Relaxed structures from a DFT study of Mn on B's site in BN (F-43m)

They can include metastable forms and reference structures, such as a clean host or a free molecule. Learned potentials proposed many of the starting structures, and made any amorphous part.

A periodic cell (B127MnN128, charge -1, net moment 5 μB), relaxed in r2SCAN:
256
Lattice="-7.2192 7.2192 7.2192 7.2192 -7.2192 7.2192 7.2192 7.2192 -7.2192" pbc="T T T"
B 5.43 7.207 -5.402
N 6.329 6.308 -4.503
N 4.553 8.113 -4.47
B 3.612 3.603 -3.603
B 5.422 5.406 -3.601
B 3.621 7.207 -3.593
N 2.708 4.5 -2.695
N 6.321 4.507 -2.702
N 4.52 6.308 -2.694
N 2.71 8.118 -2.703
N 4.512 9.922 -2.704
B 10.858 1.839 -1.834
B 1.806 3.605 -1.8
B 5.417 3.604 -1.799
B 9.058 3.639 -1.834
B 3.612 5.408 -1.798
B 7.225 5.411 -1.799
B 1.807 7.219 -1.805
B 5.42 7.217 -1.798
B 3.609 9.021 -1.805
N 10.091 2.873 -1.068
N 0.902 0.905 -0.9
N 11.738 0.906 -0.899
N 2.706 2.704 -0.9
N 6.309 2.704 -0.899
N 0.904 4.512 -0.902
N 4.509 4.512 -0.898
N 8.125 4.519 -0.899
N 2.706 6.317 -0.9
N 6.316 6.319 -0.898
N 0.904 8.124 -0.902
N 4.512 8.122 -0.9
N 2.704 9.924 -0.902
N 0.902 11.731 -0.9
B -0.001 0 0.003
B 10.858 -0.03 0.035
B 1.804 1.805 0
B 5.414 1.805 0
Mn 9.023 1.805 0
B 3.609 3.609 0.003
B 7.189 3.639 0.035
B 1.804 5.414 0
B 5.399 5.429 0.008
B 0.004 7.224 -0.002
B 3.604 7.224 0.002
B 1.804 9.024 0
B 0.004 10.824 0.002
B 3.604 10.824 -0.002
N 0.904 -0.903 0.902
N -0.899 0.899 0.906
N 2.706 0.905 0.9
N 6.309 0.906 0.899
N 0.902 2.704 0.9
N 4.507 2.711 0.906
N 2.705 4.512 0.902
N 6.274 4.554 0.911
N 0.902 6.317 0.901
N 4.499 6.329 0.904
N 2.704 8.124 0.902
N 0.904 9.924 0.902
N -0.891 11.719 0.904
N 10.091 0.737 1.068
N 7.955 2.873 1.068
B 3.612 -1.799 1.798
B 1.806 0.004 1.8
B 5.417 0.006 1.799
B 9.058 -0.03 1.835
B -0.001 1.802 1.805
B 3.609 1.807 1.805
B 7.189 1.839 1.835
B 10.858 1.77 1.835
B 1.802 3.605 1.8
B 5.398 3.622 1.817
B 8.989 3.639 1.835
B -0.003 5.408 1.798
B 3.602 5.42 1.808
B 7.206 5.43 1.817
B 1.802 7.219 1.805
B 5.408 7.226 1.808
B 0 9.021 1.805
B 3.609 9.026 1.805
B -1.799 10.822 1.808
B 1.807 10.829 1.805
B 0.006 12.628 1.808
N 2.708 -0.89 2.695
N 6.321 -0.897 2.702
N 9.935 -0.944 2.749
N 0.904 0.902 2.708
N 4.509 0.906 2.708
N 8.125 0.906 2.714
N -0.9 2.703 2.708
N 2.705 2.707 2.708
N 6.274 2.716 2.749
N 9.922 2.704 2.714
N 0.9 4.5 2.695
N 4.499 4.521 2.716
N 8.112 4.554 2.749
N -0.912 6.308 2.695
N 2.702 6.317 2.705
N 6.308 6.329 2.716
N 0.898 8.118 2.703
N 4.512 8.126 2.705
N -0.903 9.922 2.705
N 2.71 9.93 2.703
N -2.699 11.719 2.716
N 0.906 11.731 2.705
B 1.812 -1.79 3.595
B 5.422 -1.796 3.601
B 9.031 -1.82 3.625
B 0.006 -0.003 3.616
B 3.612 0.007 3.604
B 7.225 0.006 3.607
B -1.79 1.797 3.625
B 1.804 1.805 3.61
B 5.399 1.813 3.625
B 9.023 1.805 3.609
B -0.003 3.603 3.604
B 3.602 3.612 3.616
B 7.206 3.622 3.626
B 10.822 3.603 3.607
B -1.814 5.406 3.601
B 1.796 5.399 3.595
B 5.405 5.423 3.618
B -0.013 7.207 3.594
B 3.603 7.225 3.613
B -1.82 9.016 3.595
B 1.804 9.024 3.61
B 0.005 10.823 3.613
N 8.123 -4.512 4.512
N 2.715 -2.665 4.47
N 6.329 -2.699 4.504
N 0.906 -0.9 4.512
N 4.52 -0.89 4.504
N 8.125 -0.903 4.515
N -0.891 0.901 4.524
N 2.706 0.904 4.512
N 6.316 0.906 4.515
N 0.902 2.705 4.512
N 4.499 2.709 4.524
N 8.117 2.711 4.517
N -0.912 4.499 4.504
N 2.702 4.509 4.512
N 6.308 4.521 4.525
N 9.922 4.512 4.515
N -2.72 6.308 4.504
N 0.893 6.275 4.47
N 4.506 6.322 4.517
N -0.945 8.113 4.47
N 2.703 8.125 4.505
N -2.71 9.922 4.512
N 0.905 9.923 4.505
B 7.218 -5.412 5.415
B 5.43 -3.597 5.402
B 3.622 -1.789 5.402
B 7.225 -1.799 5.412
B 1.807 0 5.415
B 5.42 0.007 5.412
B 0.004 1.802 5.419
B 3.604 1.807 5.419
B 7.219 1.807 5.414
B -1.811 3.603 5.412
B 1.802 3.61 5.415
B 5.408 3.612 5.421
B 9.021 3.609 5.414
B -3.617 5.408 5.412
B -0.013 5.398 5.402
B 3.603 5.417 5.421
B 7.216 5.42 5.421
B -5.417 7.224 5.419
B -1.821 7.207 5.402
B 1.769 7.189 5.385
B 5.411 7.225 5.421
B -3.61 9.021 5.415
B -0.03 8.989 5.385
N 0.736 7.956 6.151
N 6.321 -4.509 6.313
N 4.553 -2.665 6.308
N 2.71 -0.898 6.313
N 6.328 -0.89 6.315
N 0.904 0.903 6.32
N 4.512 0.904 6.317
N -0.903 2.705 6.317
N 2.704 2.707 6.32
N 6.316 2.707 6.319
N -2.72 4.5 6.315
N 0.898 4.507 6.313
N 4.512 4.509 6.321
N -4.514 6.317 6.317
N -0.945 6.275 6.308
N 2.703 6.31 6.321
N 6.319 6.317 6.321
N -2.712 8.118 6.313
B 5.413 -5.414 7.219
B 3.639 -3.58 7.185
B 7.218 -3.61 7.217
B 1.804 -1.806 7.219
B 5.429 -1.79 7.211
B 0 0 7.222
B 3.609 0 7.217
B -1.805 1.805 7.219
B 1.804 1.805 7.219
B 5.414 1.805 7.219
B -0.001 3.61 7.217
B 3.609 3.61 7.222
B -5.415 5.414 7.219
B -1.82 5.399 7.211
B 1.804 5.415 7.219
B 5.429 5.399 7.227
B -3.61 7.219 7.217
B -0.03 7.189 7.185
N 4.518 -4.516 8.118
N 2.703 -2.7 8.118
N 6.319 -2.707 8.118
N 0.898 -0.898 8.125
N 4.512 -0.9 8.118
N -0.903 0.904 8.122
N 2.704 0.903 8.119
N 6.316 0.902 8.12
N -2.708 2.707 8.12
N 0.904 2.707 8.119
N 4.512 2.705 8.122
N -4.513 4.512 8.12
N -0.903 4.509 8.118
N 2.71 4.507 8.125
N -2.71 6.317 8.118
N 0.905 6.31 8.118
N 4.553 6.275 8.131
B 5.411 -3.616 9.018
B 3.603 -1.808 9.018
B 1.802 0 9.024
B 5.408 -0.003 9.017
B 0.004 1.807 9.02
B 3.604 1.802 9.02
B -1.799 3.612 9.017
B 1.807 3.61 9.024
B 0.005 5.417 9.018
B 3.621 5.398 9.037
N 4.506 -2.713 9.921
N 2.702 -0.9 9.927
N 0.902 0.904 9.927
N 4.499 0.901 9.914
N -0.891 2.709 9.914
N 2.706 2.705 9.927
N -2.699 4.521 9.914
N 0.906 4.509 9.927
B 1.796 -1.79 10.844
B -0.003 0.007 10.835
B 3.602 -0.003 10.823
B -1.79 1.813 10.814
B 1.804 1.805 10.829
B -3.598 3.622 10.813
B 0.006 3.612 10.823
N 0.9 -0.89 11.744
N -0.9 0.906 11.731
N 2.705 0.902 11.731
N -2.666 2.716 11.69
